Relaxed structures from a DFT study of one Zn atom on free-standing monolayer 1H-MoS2 with Re in place of one Mo

They can include metastable forms and reference structures, such as a clean host or a free molecule. Learned potentials proposed many of the starting structures, and made any amorphous part.

A slab (Mo26ReS54Zn, net moment 1 μB), relaxed in r2SCAN+rVV10:
82
Lattice="14.2758 8.2421 0 -14.2758 8.2421 0 0 0 17" pbc="T T F"
S -3.19 1.841 5.581
S -0.011 1.815 5.609
S 3.169 1.841 5.581
S -7.945 4.586 5.584
S -4.772 4.588 5.583
S -1.598 4.579 5.583
S 1.577 4.58 5.583
S 4.751 4.588 5.583
S 7.924 4.586 5.584
S -12.719 7.342 5.609
S -9.531 7.335 5.583
S -6.357 7.333 5.582
S -3.183 7.329 5.582
S -0.011 7.328 5.584
S 3.162 7.329 5.582
S 6.336 7.333 5.582
S 9.51 7.335 5.583
S 12.698 7.342 5.609
S -7.937 10.079 5.583
S -4.767 10.08 5.582
S -1.599 10.074 5.583
S 1.577 10.074 5.583
S 4.746 10.08 5.582
S 7.915 10.08 5.583
S -3.178 12.827 5.583
S -0.01 12.818 5.581
S 3.157 12.827 5.583
Mo -4.775 2.756 7.138
Mo -1.612 2.754 7.139
Mo 1.591 2.754 7.139
Mo 4.754 2.756 7.138
Mo -9.533 5.503 7.138
Mo -6.358 5.503 7.137
Mo -3.183 5.499 7.138
Mo -0.011 5.494 7.138
Mo 3.162 5.5 7.138
Mo 6.337 5.503 7.137
Mo 9.511 5.503 7.138
Mo -7.942 8.247 7.138
Mo -4.769 8.247 7.137
Mo -1.598 8.244 7.137
Mo 1.577 8.244 7.137
Mo 4.748 8.247 7.137
Mo 7.921 8.247 7.138
Mo -11.105 8.26 7.14
Mo 11.084 8.26 7.139
Mo -6.352 10.995 7.137
Mo -3.183 10.995 7.137
Mo -0.011 10.987 7.138
Mo 3.162 10.995 7.138
Mo 6.331 10.995 7.137
Mo -1.59 13.728 7.139
Mo 1.569 13.728 7.14
Re -0.011 0.005 7.153
S -3.193 1.843 8.7
S -0.01 1.827 8.679
S 3.172 1.843 8.7
S -7.944 4.586 8.691
S -4.773 4.588 8.692
S -1.599 4.583 8.694
S 1.578 4.583 8.694
S 4.752 4.589 8.692
S 7.923 4.586 8.691
S -12.709 7.337 8.68
S -9.528 7.334 8.694
S -6.356 7.333 8.692
S -3.184 7.33 8.692
S -0.011 7.329 8.691
S 3.162 7.33 8.692
S 6.335 7.333 8.692
S 9.507 7.334 8.694
S 12.687 7.336 8.68
S -7.936 10.08 8.692
S -4.768 10.079 8.692
S -1.599 10.073 8.692
S 1.578 10.073 8.692
S 4.746 10.079 8.692
S 7.915 10.08 8.692
S -3.181 12.825 8.694
S -0.011 12.814 8.7
S 3.16 12.825 8.695
Zn -0.01 0.004 11.419

A slab (Mo26ReS54Zn, net moment 1 μB), relaxed in r2SCAN+rVV10:
82
Lattice="14.2758 8.2421 0 -14.2758 8.2421 0 0 0 17" pbc="T T F"
S -3.181 1.838 5.572
S -0.001 1.81 5.603
S 3.179 1.838 5.572
S -7.936 4.582 5.579
S -4.763 4.584 5.576
S -1.588 4.574 5.577
S 1.586 4.574 5.577
S 4.76 4.584 5.576
S 7.934 4.582 5.579
S -9.518 7.328 5.576
S -6.346 7.328 5.576
S -3.174 7.325 5.575
S -0.001 7.323 5.577
S 3.171 7.325 5.575
S 6.344 7.328 5.576
S 9.516 7.328 5.576
S -7.926 10.075 5.577
S -4.756 10.077 5.578
S -1.591 10.07 5.576
S 1.588 10.07 5.576
S 4.754 10.077 5.578
S 7.924 10.075 5.577
S -3.166 12.825 5.584
S -0.001 12.817 5.58
S 3.164 12.825 5.584
S -1.57 15.576 5.603
S 1.568 15.576 5.603
Mo -1.603 2.748 7.135
Mo 1.601 2.748 7.135
Mo -4.765 2.751 7.131
Mo 4.763 2.751 7.131
Mo -9.522 5.499 7.135
Mo -6.348 5.498 7.131
Mo -3.172 5.495 7.131
Mo -0.001 5.49 7.132
Mo 3.17 5.495 7.131
Mo 6.345 5.498 7.131
Mo 9.52 5.499 7.135
Mo -7.931 8.242 7.131
Mo -4.759 8.243 7.131
Mo -1.589 8.239 7.131
Mo 1.586 8.239 7.131
Mo 4.757 8.243 7.131
Mo 7.929 8.242 7.131
Re 14.275 8.241 7.144
Mo -11.092 8.256 7.129
Mo 11.09 8.256 7.129
Mo -6.342 10.991 7.132
Mo -3.172 10.991 7.135
Mo -0.001 10.981 7.128
Mo 3.17 10.991 7.135
Mo 6.34 10.991 7.132
Mo -1.58 13.725 7.144
Mo 1.578 13.725 7.144
S -0.001 1.818 8.676
S 3.182 1.837 8.691
S -7.933 4.581 8.686
S -4.763 4.584 8.686
S -1.589 4.577 8.688
S 1.587 4.577 8.688
S 4.76 4.584 8.686
S 7.931 4.581 8.686
S -12.697 7.341 8.673
S -9.517 7.332 8.688
S -6.346 7.328 8.687
S -3.174 7.325 8.686
S -0.001 7.324 8.684
S 3.171 7.325 8.686
S 6.344 7.328 8.687
S 9.515 7.332 8.688
S 12.695 7.341 8.674
S -7.927 10.075 8.686
S -4.758 10.074 8.688
S -1.588 10.067 8.687
S 1.586 10.067 8.687
S 4.756 10.074 8.688
S 7.924 10.075 8.686
S 11.091 10.079 8.691
S -3.173 12.821 8.695
S -0.001 12.804 8.696
S 3.171 12.821 8.695
Zn 0.003 14.591 11.428

A slab (Mo26ReS54Zn, net moment 1 μB), relaxed in r2SCAN+rVV10:
82
Lattice="14.2758 8.2421 0 -14.2758 8.2421 0 0 0 17" pbc="T T F"
S 0.001 1.813 5.607
S 3.175 1.834 5.583
S -7.936 4.581 5.584
S -4.764 4.583 5.581
S -1.589 4.578 5.58
S 1.585 4.571 5.588
S 4.759 4.584 5.581
S 7.933 4.581 5.582
S -12.705 7.338 5.607
S -9.525 7.331 5.588
S -6.35 7.328 5.582
S -3.175 7.325 5.58
S -0.001 7.322 5.584
S 3.171 7.322 5.582
S 6.345 7.327 5.58
S 9.52 7.329 5.582
S 12.707 7.337 5.607
S -7.927 10.073 5.581
S -4.758 10.074 5.58
S -1.59 10.069 5.581
S 1.587 10.068 5.581
S 4.756 10.073 5.58
S 7.924 10.074 5.581
S 11.093 10.077 5.577
S -3.169 12.823 5.582
S -0.002 12.812 5.577
S 3.17 12.82 5.58
Re 0 0 7.148
Mo -4.765 2.75 7.135
Mo 1.599 2.747 7.148
Mo -1.605 2.751 7.133
Mo 4.765 2.752 7.132
Mo -6.349 5.497 7.137
Mo -3.174 5.495 7.136
Mo -0.003 5.489 7.139
Mo 3.171 5.493 7.139
Mo 6.346 5.497 7.135
Mo 9.521 5.497 7.136
Mo -7.934 8.242 7.139
Mo -4.761 8.242 7.136
Mo -1.589 8.239 7.136
Mo 1.586 8.238 7.137
Mo 4.757 8.241 7.136
Mo 7.931 8.241 7.136
Mo -11.098 8.255 7.148
Mo 11.094 8.255 7.139
Mo -6.342 10.99 7.135
Mo -3.174 10.99 7.136
Mo -0.002 10.983 7.135
Mo 3.172 10.989 7.136
Mo 6.34 10.99 7.136
Mo -1.58 13.723 7.139
Mo 1.579 13.719 7.133
Mo 4.752 13.738 7.139
S -3.183 1.838 8.696
S -0.01 1.819 8.677
S 3.186 1.841 8.7
S -4.763 4.583 8.69
S -1.592 4.577 8.693
S 1.586 4.579 8.7
S 4.763 4.583 8.691
S 7.932 4.58 8.689
S -9.519 7.327 8.7
S -6.347 7.327 8.692
S -3.175 7.325 8.691
S -0.002 7.324 8.691
S 3.172 7.325 8.692
S 6.345 7.327 8.691
S 9.517 7.329 8.692
S 12.7 7.333 8.68
S -7.926 10.077 8.691
S -4.758 10.075 8.691
S -1.59 10.069 8.69
S 1.587 10.069 8.69
S 4.756 10.073 8.691
S 7.925 10.074 8.69
S -3.171 12.821 8.692
S 0 12.809 8.696
S 3.167 12.818 8.693
S 6.341 12.821 8.691
S 1.569 15.567 8.677
Zn -12.622 9.187 11.423

A slab (Mo26ReS54Zn, net moment 1 μB), relaxed in r2SCAN+rVV10:
82
Lattice="14.2758 8.2421 0 -14.2758 8.2421 0 0 0 17" pbc="T T F"
Zn -1.661 0.959 5.574
S -3.188 1.839 8.303
S 0.009 1.817 8.325
S 3.182 1.837 8.306
S -7.933 4.58 8.313
S -4.764 4.582 8.312
S -1.587 4.577 8.303
S 1.591 4.575 8.309
S 4.762 4.582 8.312
S -9.518 7.328 8.31
S -6.346 7.326 8.312
S -3.173 7.323 8.311
S 0.001 7.322 8.312
S 3.174 7.324 8.311
S 6.346 7.327 8.31
S 9.518 7.326 8.303
S -7.926 10.073 8.311
S -4.756 10.072 8.311
S -1.588 10.067 8.312
S 1.589 10.068 8.312
S 4.757 10.074 8.311
S 7.925 10.076 8.311
S -6.342 12.82 8.311
S -3.168 12.817 8.309
S -0.001 12.808 8.306
S 3.17 12.82 8.31
S -1.57 15.566 8.325
S 1.574 15.574 8.322
Re -0.001 -0.001 9.855
Mo -1.6 2.745 9.855
Mo 1.604 2.75 9.869
Mo -4.766 2.751 9.871
Mo -9.522 5.496 9.866
Mo -6.347 5.497 9.868
Mo -3.172 5.492 9.864
Mo 0.002 5.487 9.863
Mo 3.173 5.494 9.866
Mo 6.348 5.496 9.865
Mo -7.932 8.24 9.866
Mo -4.758 8.24 9.867
Mo -1.587 8.237 9.866
Mo 1.588 8.238 9.866
Mo 4.759 8.242 9.866
Mo 7.933 8.242 9.863
Mo -11.095 8.254 9.863
Mo 11.097 8.253 9.854
Mo -9.511 10.991 9.866
Mo -6.341 10.989 9.866
Mo -3.172 10.988 9.867
Mo 0.001 10.982 9.867
Mo 3.172 10.989 9.866
Mo 6.341 10.989 9.867
Mo -4.753 13.737 9.863
Mo -1.58 13.718 9.869
Mo 1.579 13.722 9.863
S -3.176 1.833 11.419
S -0.002 1.811 11.396
S -7.934 4.58 11.42
S -4.761 4.583 11.422
S -1.586 4.569 11.415
S 1.588 4.576 11.422
S 4.763 4.582 11.42
S 7.935 4.58 11.418
S -12.708 7.335 11.395
S -9.521 7.328 11.42
S -6.346 7.327 11.423
S -3.172 7.321 11.421
S 0 7.32 11.419
S 3.174 7.324 11.422
S 6.349 7.327 11.42
S 9.524 7.33 11.414
S 12.705 7.336 11.396
S -11.094 10.076 11.425
S -7.925 10.073 11.421
S -4.757 10.073 11.422
S -1.588 10.066 11.421
S 1.589 10.067 11.421
S 4.756 10.073 11.422
S 7.925 10.072 11.422
S -3.17 12.819 11.422
S 0.002 12.81 11.426
S 3.168 12.822 11.42

A slab (Mo26ReS54Zn, net moment 1 μB), relaxed in r2SCAN+rVV10:
82
Lattice="14.2758 8.2421 0 -14.2758 8.2421 0 0 0 17" pbc="T T F"
S 1.573 4.882 6.847
S -1.872 15.398 6.843
S -4.723 4.543 6.937
S 7.851 4.536 6.931
S 4.71 4.566 6.941
S -1.584 4.674 6.927
S -9.301 7.177 6.854
S -6.289 7.277 6.929
S -3.178 7.344 6.93
S 6.302 7.307 6.931
S 9.404 7.263 6.929
S 3.174 7.423 6.928
S -0.031 7.456 6.923
S -7.988 10.043 6.94
S -4.827 10.036 6.928
S 7.956 10.032 6.933
S -1.635 10.101 6.934
S 1.58 10.123 6.936
S 4.777 10.084 6.93
S -3.302 12.724 6.918
S 6.422 12.742 6.925
S -0.045 12.804 6.948
S 3.208 12.801 6.935
S 3.044 1.779 6.992
S 0.029 2.058 6.956
S -12.519 7.281 6.952
S 11.136 10.024 6.964
Re 1.342 0.824 8.495
Mo 4.71 2.733 8.493
Mo -1.614 2.872 8.495
Mo 1.54 3.252 8.494
Mo -6.299 5.445 8.494
Mo -3.169 5.525 8.494
Mo 6.287 5.474 8.493
Mo 3.167 5.612 8.493
Mo -0.008 5.665 8.494
Mo -10.738 7.978 8.495
Mo 10.969 8.144 8.496
Mo -7.864 8.183 8.494
Mo -4.76 8.221 8.494
Mo 7.879 8.203 8.494
Mo -1.62 8.296 8.494
Mo 1.574 8.317 8.494
Mo 4.756 8.276 8.493
Mo -3.264 10.944 8.494
Mo 6.384 10.946 8.494
Mo -6.41 10.95 8.493
Mo -0.033 10.997 8.495
Mo 3.196 10.996 8.495
Mo 9.538 10.951 8.495
Mo -1.746 13.584 8.497
Mo -4.854 13.675 8.494
Mo 1.596 13.66 8.496
Mo 4.869 13.659 8.494
Zn -0.436 15.753 8.505
S 3.045 1.78 9.996
S 0.031 2.061 10.034
S 4.71 4.567 10.045
S -12.516 7.282 10.039
S -7.988 10.044 10.046
S 11.136 10.025 10.027
S -0.044 12.803 10.044
S -4.723 4.543 10.052
S 7.85 4.536 10.056
S -1.584 4.675 10.062
S 1.574 4.882 10.14
S -9.3 7.177 10.134
S -6.29 7.277 10.058
S -3.178 7.344 10.058
S 6.301 7.307 10.056
S 9.402 7.262 10.061
S 3.175 7.423 10.059
S -0.03 7.456 10.065
S -4.828 10.036 10.06
S 7.955 10.032 10.056
S -1.635 10.1 10.056
S 1.581 10.122 10.053
S 4.777 10.084 10.058
S -3.304 12.723 10.073
S 6.422 12.742 10.063
S 3.209 12.801 10.055
S -1.879 15.394 10.157
